Relaxed surfaces of OIn31Bi29 (Cm)

Miller indices refer to the conventional cell with roughly a = 20.8 Å, b = 34.1 Å, c = 8.7 Å, beta = 143.1°. A slab's termination, or an adsorbate's site, needn't be the most stable one. Unless it was free, the lattice is the bulk crystal's, which may come from another functional.

A (001) slab (58 Bi, 62 In and 2 O atoms), relaxed in RPBE with the first 76 atoms held:
122
Lattice="20.7155 0 0 -9.5498 18.383 0 0 0 23.8231" pbc="T T F"
Bi 16.697 0.254 6.215
Bi 0.926 1.525 6.166
Bi 5.758 2.702 6.22
Bi 10.715 3.886 6.183
Bi 15.593 5.135 6.198
Bi -0.257 6.355 6.22
Bi 9.71 8.92 6.192
Bi -1.491 11.3 6.183
Bi 3.439 12.728 6.192
Bi 8.428 13.875 6.152
Bi -7.472 14.934 6.215
Bi -2.631 16.204 6.198
Bi 14.423 10.071 6.264
Bi 2.288 17.442 6.264
In 5.081 8.366 6.495
O 4.033 6.64 7.182
In 6.358 0.257 8.049
In 19.191 0.926 7.972
In 16.148 2.702 8.049
In 8.254 3.292 7.996
In 13.169 4.515 8.03
In -2.703 5.76 8.049
In 10.21 6.322 7.987
In 14.995 7.57 8.047
In -0.884 8.842 7.996
In 9.017 11.449 7.958
In 0.904 11.974 7.987
In 6.003 13.28 7.958
In -2.064 13.768 8.03
In -5.047 15.575 8.049
In -0.195 16.797 8.047
In -8.025 17.457 7.972
In 11.256 1.487 8.091
In 3.322 2.074 8.07
In 0.309 3.904 8.07
In 12.028 9.491 8.127
In -3.869 10.674 8.091
In 13.821 12.516 8.099
In 10.835 14.437 8.086
In 2.878 15.049 8.127
In 7.816 16.27 8.086
In 4.735 18.035 8.099
In 5.101 4.994 8.172
In 2.08 6.829 8.172
In 7.671 8.401 8.349
In 3.919 10.68 8.349
Bi 7.575 5.753 9.927
Bi 1.613 9.374 9.927
Bi 8.8 0.859 10.041
Bi 13.705 2.106 10.042
Bi 18.575 3.344 10.026
Bi 12.529 6.974 10.004
Bi -3.294 8.205 10.041
Bi 6.522 10.738 9.98
Bi -4.449 13.132 10.042
Bi 0.413 14.334 10.004
Bi 10.322 16.994 9.989
Bi -5.596 18.025 10.026
Bi 11.333 11.938 10.061
Bi 5.37 15.56 10.061
Bi 2.694 4.436 10.162
Bi 16.74 0.301 11.249
Bi 0.913 1.504 11.245
Bi 4.616 7.6 11.244
In 8.59 14.142 11.161
Bi -7.45 14.994 11.249
Bi 5.795 2.607 11.289
Bi 10.638 3.899 11.269
Bi 15.555 5.108 11.327
Bi -0.358 6.344 11.289
Bi 9.492 8.811 11.301
Bi 14.413 9.979 11.258
Bi -1.444 11.238 11.269
Bi 3.443 12.485 11.301
Bi -2.638 16.159 11.327
Bi 2.211 17.391 11.258
O 7.619 12.544 12.274
In 19.199 0.938 13.232
In 11.224 1.456 13.24
In 5.185 5.121 13.199
In 10.058 6.332 13.229
In 2.154 6.962 13.199
In 7.005 8.124 13.223
In 11.991 9.424 13.211
In 3.98 9.962 13.223
In -3.882 10.631 13.24
In 0.983 11.844 13.229
In 13.832 12.483 13.163
In 2.835 14.985 13.211
In -8.018 17.47 13.232
In 4.701 18.029 13.163
In 6.366 0.219 13.306
In 3.364 2.066 13.278
In 16.128 2.681 13.301
In 8.209 3.291 13.251
In 0.282 3.937 13.278
In 13.091 4.511 13.259
In -2.74 5.75 13.306
In 14.971 7.569 13.276
In -0.864 8.802 13.251
In -2.032 13.697 13.259
In 10.973 14.438 13.291
In -5.056 15.548 13.301
In 7.754 16.393 13.291
In -0.185 16.774 13.276
In 8.743 11.067 13.449
In 5.79 12.861 13.449
Bi 11.238 11.901 14.985
Bi 5.38 15.459 14.985
Bi 8.816 0.857 15.104
Bi 13.672 2.033 15.078
Bi 18.565 3.307 15.126
Bi 2.754 4.533 15.063
Bi 7.624 5.742 15.076
Bi 12.486 6.984 15.065
Bi -3.304 8.218 15.104
Bi 1.581 9.413 15.076
Bi -4.498 13.07 15.078
Bi 0.441 14.3 15.065
Bi 10.236 16.852 15.067
Bi -5.624 17.999 15.126
Bi 6.335 10.43 15.249

A (001) slab with H added as an adsorbate (58 Bi, 1 H, 62 In and 2 O atoms), relaxed in RPBE with the first 76 atoms held:
123
Lattice="20.7155 0 0 -9.5498 18.383 0 0 0 23.8231" pbc="T T F"
Bi 6.336 10.432 6.074
Bi 8.817 0.857 6.219
Bi 13.671 2.036 6.245
Bi 18.565 3.308 6.197
Bi 7.623 5.743 6.248
Bi -3.304 8.219 6.219
Bi 1.582 9.413 6.248
Bi -4.495 13.071 6.245
Bi -5.623 18 6.197
Bi 2.754 4.534 6.26
Bi 12.486 6.985 6.258
Bi 11.244 11.903 6.337
Bi 0.443 14.3 6.258
Bi 5.38 15.465 6.337
Bi 10.237 16.853 6.255
In 8.746 11.072 7.869
In 5.793 12.866 7.869
In 6.367 0.219 8.018
In 3.364 2.066 8.045
In 16.128 2.681 8.021
In 0.283 3.938 8.045
In -2.741 5.751 8.018
In 14.97 7.569 8.047
In 10.975 14.441 8.031
In -5.056 15.548 8.021
In 7.755 16.397 8.031
In -0.185 16.774 8.047
In 19.199 0.94 8.091
In 11.224 1.457 8.083
In 8.209 3.292 8.073
In 13.091 4.512 8.064
In 5.185 5.122 8.124
In 10.057 6.332 8.094
In 2.155 6.962 8.124
In 7.007 8.127 8.1
In -0.863 8.802 8.073
In 11.991 9.425 8.112
In 3.982 9.964 8.1
In -3.882 10.632 8.083
In 0.983 11.844 8.094
In -2.031 13.697 8.064
In 2.836 14.985 8.112
In -8.017 17.471 8.091
In 13.836 12.484 8.161
In 4.7 18.033 8.161
O 7.634 12.568 9.03
Bi 5.795 2.607 10.034
Bi 15.555 5.108 9.996
Bi -0.358 6.344 10.034
Bi 9.492 8.811 10.022
Bi 3.443 12.485 10.022
Bi -2.638 16.159 9.996
Bi 16.74 0.301 10.074
Bi 0.913 1.504 10.078
Bi 10.638 3.899 10.054
Bi 4.616 7.6 10.079
Bi 14.413 9.979 10.065
Bi -1.444 11.238 10.054
Bi -7.45 14.994 10.074
Bi 2.211 17.391 10.065
In 8.59 14.142 10.162
Bi 2.694 4.436 11.161
Bi 8.8 0.859 11.282
Bi 13.705 2.106 11.281
Bi 18.575 3.344 11.298
Bi 12.529 6.974 11.319
Bi -3.294 8.205 11.282
Bi 6.522 10.738 11.343
Bi 11.333 11.938 11.262
Bi -4.449 13.132 11.281
Bi 0.413 14.334 11.319
Bi 5.37 15.56 11.262
Bi 10.322 16.994 11.334
Bi -5.596 18.025 11.298
Bi 7.575 5.753 11.396
Bi 1.613 9.374 11.396
In 7.773 8.395 12.888
In 3.866 10.768 12.888
In 5.146 4.86 13.066
In 1.941 6.807 13.067
In 11.267 1.474 13.23
In 12.031 9.495 13.192
In -3.884 10.679 13.231
In 13.818 12.518 13.223
In 10.836 14.439 13.237
In 2.88 15.054 13.192
In 7.817 16.273 13.237
In 4.738 18.032 13.224
In 6.36 0.237 13.268
In 3.296 2.035 13.267
In 16.145 2.698 13.278
In 8.277 3.273 13.337
In 0.286 3.864 13.268
In 13.176 4.508 13.293
In -2.721 5.754 13.268
In 14.991 7.571 13.281
In -0.911 8.855 13.338
In -2.073 13.77 13.294
In -5.048 15.571 13.278
In -0.192 16.793 13.281
In -8.031 17.441 13.35
In 19.179 0.914 13.35
In 10.238 6.298 13.354
In 9.024 11.467 13.37
In 0.869 11.989 13.355
In 6.015 13.294 13.37
O 4.065 6.694 14.326
In 5.287 8.706 14.771
Bi 16.694 0.253 15.114
Bi 5.754 2.679 15.109
Bi 15.589 5.134 15.129
Bi -0.275 6.342 15.11
Bi 9.706 8.917 15.125
Bi 14.417 10.073 15.063
Bi 3.439 12.724 15.126
Bi -7.471 14.932 15.113
Bi -2.63 16.2 15.13
Bi 2.292 17.436 15.065
Bi 0.911 1.499 15.174
Bi 10.725 3.865 15.152
H 3.826 6.3 15.186
Bi -1.514 11.299 15.154
Bi 8.435 13.887 15.181

A (001) slab with OH added as an adsorbate (58 Bi, 1 H, 62 In and 3 O atoms), relaxed in RPBE with the first 76 atoms held:
124
Lattice="20.7155 0 0 -9.5498 18.383 0 0 0 23.8231" pbc="T T F"
Bi 6.336 10.432 6.074
Bi 8.817 0.857 6.219
Bi 13.671 2.036 6.245
Bi 18.565 3.308 6.197
Bi 7.623 5.743 6.248
Bi -3.304 8.219 6.219
Bi 1.582 9.413 6.248
Bi -4.495 13.071 6.245
Bi -5.623 18 6.197
Bi 2.754 4.534 6.26
Bi 12.486 6.985 6.258
Bi 11.244 11.903 6.337
Bi 0.443 14.3 6.258
Bi 5.38 15.465 6.337
Bi 10.237 16.853 6.255
In 8.746 11.072 7.869
In 5.793 12.866 7.869
In 6.367 0.219 8.018
In 3.364 2.066 8.045
In 16.128 2.681 8.021
In 0.283 3.938 8.045
In -2.741 5.751 8.018
In 14.97 7.569 8.047
In 10.975 14.441 8.031
In -5.056 15.548 8.021
In 7.755 16.397 8.031
In -0.185 16.774 8.047
In 19.199 0.94 8.091
In 11.224 1.457 8.083
In 8.209 3.292 8.073
In 13.091 4.512 8.064
In 5.185 5.122 8.124
In 10.057 6.332 8.094
In 2.155 6.962 8.124
In 7.007 8.127 8.1
In -0.863 8.802 8.073
In 11.991 9.425 8.112
In 3.982 9.964 8.1
In -3.882 10.632 8.083
In 0.983 11.844 8.094
In -2.031 13.697 8.064
In 2.836 14.985 8.112
In -8.017 17.471 8.091
In 13.836 12.484 8.161
In 4.7 18.033 8.161
O 7.634 12.568 9.03
Bi 5.795 2.607 10.034
Bi 15.555 5.108 9.996
Bi -0.358 6.344 10.034
Bi 9.492 8.811 10.022
Bi 3.443 12.485 10.022
Bi -2.638 16.159 9.996
Bi 16.74 0.301 10.074
Bi 0.913 1.504 10.078
Bi 10.638 3.899 10.054
Bi 4.616 7.6 10.079
Bi 14.413 9.979 10.065
Bi -1.444 11.238 10.054
Bi -7.45 14.994 10.074
Bi 2.211 17.391 10.065
In 8.59 14.142 10.162
Bi 2.694 4.436 11.161
Bi 8.8 0.859 11.282
Bi 13.705 2.106 11.281
Bi 18.575 3.344 11.298
Bi 12.529 6.974 11.319
Bi -3.294 8.205 11.282
Bi 6.522 10.738 11.343
Bi 11.333 11.938 11.262
Bi -4.449 13.132 11.281
Bi 0.413 14.334 11.319
Bi 5.37 15.56 11.262
Bi 10.322 16.994 11.334
Bi -5.596 18.025 11.298
Bi 7.575 5.753 11.396
Bi 1.613 9.374 11.396
In 7.594 8.384 12.991
In 5.11 4.846 13.08
In 3.956 10.531 13.129
In 11.265 1.481 13.233
In 3.31 2.055 13.238
In 0.373 4.016 13.237
In 12.009 9.481 13.204
In -3.865 10.679 13.237
In 13.815 12.518 13.221
In 10.838 14.439 13.234
In 2.88 15.062 13.175
In 7.819 16.28 13.242
In 4.756 18.041 13.226
In 6.365 0.22 13.267
In 19.211 0.959 13.336
In 16.15 2.712 13.272
In 8.268 3.282 13.333
In 13.176 4.524 13.291
In -2.683 5.767 13.257
In 10.198 6.32 13.335
In 14.994 7.579 13.272
In -0.893 8.851 13.311
In 0.958 11.971 13.32
In -2.052 13.764 13.288
In -5.047 15.569 13.275
In -0.187 16.793 13.278
In 9.015 11.445 13.368
In 6.018 13.272 13.356
In -8.033 17.467 13.363
In 2.288 7.219 13.578
O 4.148 6.37 14.239
O 3.494 8.985 14.873
Bi 16.72 0.274 15.106
Bi 0.922 1.572 15.139
Bi 5.778 2.619 15.092
Bi 10.731 3.881 15.14
Bi 15.612 5.147 15.121
Bi -0.226 6.392 15.135
Bi 9.669 8.908 15.123
Bi 14.417 10.076 15.058
Bi -1.465 11.317 15.126
Bi 3.474 12.789 15.12
Bi -7.473 14.94 15.108
Bi -2.627 16.188 15.124
Bi 2.302 17.437 15.056
Bi 8.442 13.886 15.169
H 3.028 9.535 15.53
In 5.263 7.61 15.645

A (001) slab with OH added as an adsorbate (58 Bi, 1 H, 62 In and 3 O atoms), relaxed in RPBE with the first 76 atoms held:
124
Lattice="20.7155 0 0 -9.5498 18.383 0 0 0 23.8231" pbc="T T F"
Bi 6.336 10.432 6.074
Bi 8.817 0.857 6.219
Bi 13.671 2.036 6.245
Bi 18.565 3.308 6.197
Bi 7.623 5.743 6.248
Bi -3.304 8.219 6.219
Bi 1.582 9.413 6.248
Bi -4.495 13.071 6.245
Bi -5.623 18 6.197
Bi 2.754 4.534 6.26
Bi 12.486 6.985 6.258
Bi 11.244 11.903 6.337
Bi 0.443 14.3 6.258
Bi 5.38 15.465 6.337
Bi 10.237 16.853 6.255
In 8.746 11.072 7.869
In 5.793 12.866 7.869
In 6.367 0.219 8.018
In 3.364 2.066 8.045
In 16.128 2.681 8.021
In 0.283 3.938 8.045
In -2.741 5.751 8.018
In 14.97 7.569 8.047
In 10.975 14.441 8.031
In -5.056 15.548 8.021
In 7.755 16.397 8.031
In -0.185 16.774 8.047
In 19.199 0.94 8.091
In 11.224 1.457 8.083
In 8.209 3.292 8.073
In 13.091 4.512 8.064
In 5.185 5.122 8.124
In 10.057 6.332 8.094
In 2.155 6.962 8.124
In 7.007 8.127 8.1
In -0.863 8.802 8.073
In 11.991 9.425 8.112
In 3.982 9.964 8.1
In -3.882 10.632 8.083
In 0.983 11.844 8.094
In -2.031 13.697 8.064
In 2.836 14.985 8.112
In -8.017 17.471 8.091
In 13.836 12.484 8.161
In 4.7 18.033 8.161
O 7.634 12.568 9.03
Bi 5.795 2.607 10.034
Bi 15.555 5.108 9.996
Bi -0.358 6.344 10.034
Bi 9.492 8.811 10.022
Bi 3.443 12.485 10.022
Bi -2.638 16.159 9.996
Bi 16.74 0.301 10.074
Bi 0.913 1.504 10.078
Bi 10.638 3.899 10.054
Bi 4.616 7.6 10.079
Bi 14.413 9.979 10.065
Bi -1.444 11.238 10.054
Bi -7.45 14.994 10.074
Bi 2.211 17.391 10.065
In 8.59 14.142 10.162
Bi 2.694 4.436 11.161
Bi 8.8 0.859 11.282
Bi 13.705 2.106 11.281
Bi 18.575 3.344 11.298
Bi 12.529 6.974 11.319
Bi -3.294 8.205 11.282
Bi 6.522 10.738 11.343
Bi 11.333 11.938 11.262
Bi -4.449 13.132 11.281
Bi 0.413 14.334 11.319
Bi 5.37 15.56 11.262
Bi 10.322 16.994 11.334
Bi -5.596 18.025 11.298
Bi 7.575 5.753 11.396
Bi 1.613 9.374 11.396
In 7.565 8.374 13.037
In 5.119 4.868 13.092
In 11.259 1.494 13.233
In 0.321 3.926 13.249
In 2.165 6.859 13.234
In 12.018 9.487 13.204
In 3.985 10.459 13.203
In -3.85 10.674 13.238
In 13.82 12.514 13.218
In 10.828 14.428 13.243
In 2.869 15.104 13.157
In 7.809 16.264 13.244
In 4.75 18.045 13.224
In 6.364 0.23 13.271
In 19.193 0.931 13.345
In 3.312 2.05 13.254
In 16.148 2.711 13.275
In 8.269 3.287 13.329
In 13.171 4.525 13.291
In -2.69 5.766 13.273
In 10.194 6.335 13.335
In 14.996 7.576 13.271
In -0.862 8.836 13.317
In 0.981 11.959 13.322
In 5.987 13.25 13.348
In -2.042 13.756 13.29
In -5.044 15.565 13.273
In -0.195 16.795 13.277
In 9.006 11.434 13.36
In -8.031 17.448 13.356
O 4.068 6.427 14.155
Bi 16.707 0.263 15.109
Bi 5.778 2.642 15.1
Bi 10.726 3.893 15.138
Bi 15.598 5.144 15.122
Bi -0.241 6.36 15.105
Bi 9.693 8.918 15.126
O 4.05 9.277 15.119
Bi 14.427 10.076 15.055
Bi -1.452 11.303 15.123
Bi 3.44 12.857 15.103
Bi -7.472 14.929 15.108
Bi -2.631 16.188 15.123
Bi 2.292 17.458 15.056
Bi 0.92 1.527 15.154
Bi 8.419 13.87 15.164
In 5.39 7.504 15.502
H 4.07 9.953 15.819

A (001) slab with OH added as an adsorbate (58 Bi, 1 H, 62 In and 3 O atoms), relaxed in RPBE with the first 76 atoms held:
124
Lattice="20.7155 0 0 -9.5498 18.383 0 0 0 23.8231" pbc="T T F"
Bi 6.336 10.432 6.074
Bi 8.817 0.857 6.219
Bi 13.671 2.036 6.245
Bi 18.565 3.308 6.197
Bi 7.623 5.743 6.248
Bi -3.304 8.219 6.219
Bi 1.582 9.413 6.248
Bi -4.495 13.071 6.245
Bi -5.623 18 6.197
Bi 2.754 4.534 6.26
Bi 12.486 6.985 6.258
Bi 11.244 11.903 6.337
Bi 0.443 14.3 6.258
Bi 5.38 15.465 6.337
Bi 10.237 16.853 6.255
In 8.746 11.072 7.869
In 5.793 12.866 7.869
In 6.367 0.219 8.018
In 3.364 2.066 8.045
In 16.128 2.681 8.021
In 0.283 3.938 8.045
In -2.741 5.751 8.018
In 14.97 7.569 8.047
In 10.975 14.441 8.031
In -5.056 15.548 8.021
In 7.755 16.397 8.031
In -0.185 16.774 8.047
In 19.199 0.94 8.091
In 11.224 1.457 8.083
In 8.209 3.292 8.073
In 13.091 4.512 8.064
In 5.185 5.122 8.124
In 10.057 6.332 8.094
In 2.155 6.962 8.124
In 7.007 8.127 8.1
In -0.863 8.802 8.073
In 11.991 9.425 8.112
In 3.982 9.964 8.1
In -3.882 10.632 8.083
In 0.983 11.844 8.094
In -2.031 13.697 8.064
In 2.836 14.985 8.112
In -8.017 17.471 8.091
In 13.836 12.484 8.161
In 4.7 18.033 8.161
O 7.634 12.568 9.03
Bi 5.795 2.607 10.034
Bi 15.555 5.108 9.996
Bi -0.358 6.344 10.034
Bi 9.492 8.811 10.022
Bi 3.443 12.485 10.022
Bi -2.638 16.159 9.996
Bi 16.74 0.301 10.074
Bi 0.913 1.504 10.078
Bi 10.638 3.899 10.054
Bi 4.616 7.6 10.079
Bi 14.413 9.979 10.065
Bi -1.444 11.238 10.054
Bi -7.45 14.994 10.074
Bi 2.211 17.391 10.065
In 8.59 14.142 10.162
Bi 2.694 4.436 11.161
Bi 8.8 0.859 11.282
Bi 13.705 2.106 11.281
Bi 18.575 3.344 11.298
Bi 12.529 6.974 11.319
Bi -3.294 8.205 11.282
Bi 6.522 10.738 11.343
Bi 11.333 11.938 11.262
Bi -4.449 13.132 11.281
Bi 0.413 14.334 11.319
Bi 5.37 15.56 11.262
Bi 10.322 16.994 11.334
Bi -5.596 18.025 11.298
Bi 7.575 5.753 11.396
Bi 1.613 9.374 11.396
In 11.252 1.488 13.244
In 5.089 4.964 13.171
In 2.064 6.805 13.172
In 7.312 8.386 13.176
In 11.975 9.479 13.219
In 4.075 10.345 13.183
In -3.865 10.671 13.244
In 13.817 12.505 13.22
In 10.813 14.412 13.245
In 2.892 14.995 13.218
In 7.804 16.239 13.245
In 4.728 18.026 13.22
In 6.362 0.24 13.275
In 3.323 2.064 13.259
In 16.141 2.696 13.273
In 8.24 3.288 13.32
In 0.301 3.9 13.258
In 13.134 4.529 13.287
In -2.718 5.757 13.275
In 10.122 6.377 13.315
In 14.986 7.571 13.27
In -0.879 8.827 13.319
In 8.979 11.386 13.341
In 0.996 11.92 13.315
In 5.965 13.214 13.341
In -2.035 13.742 13.287
In -5.047 15.566 13.272
In -0.19 16.788 13.27
In 19.187 0.917 13.351
In -8.031 17.449 13.351
O 3.932 6.469 14.223
Bi 16.695 0.239 15.103
Bi 5.765 2.666 15.111
Bi 10.693 3.919 15.121
Bi 15.57 5.125 15.116
Bi -0.289 6.345 15.11
Bi 9.624 8.901 15.139
Bi 14.403 10.062 15.056
Bi -1.451 11.295 15.12
Bi 3.463 12.643 15.138
Bi -7.483 14.926 15.103
Bi -2.629 16.178 15.116
Bi 2.29 17.418 15.055
Bi 0.925 1.522 15.156
In 4.938 8.119 15.162
Bi 8.401 13.832 15.153
O 4.722 7.686 17.158
H 5.143 8.36 17.718
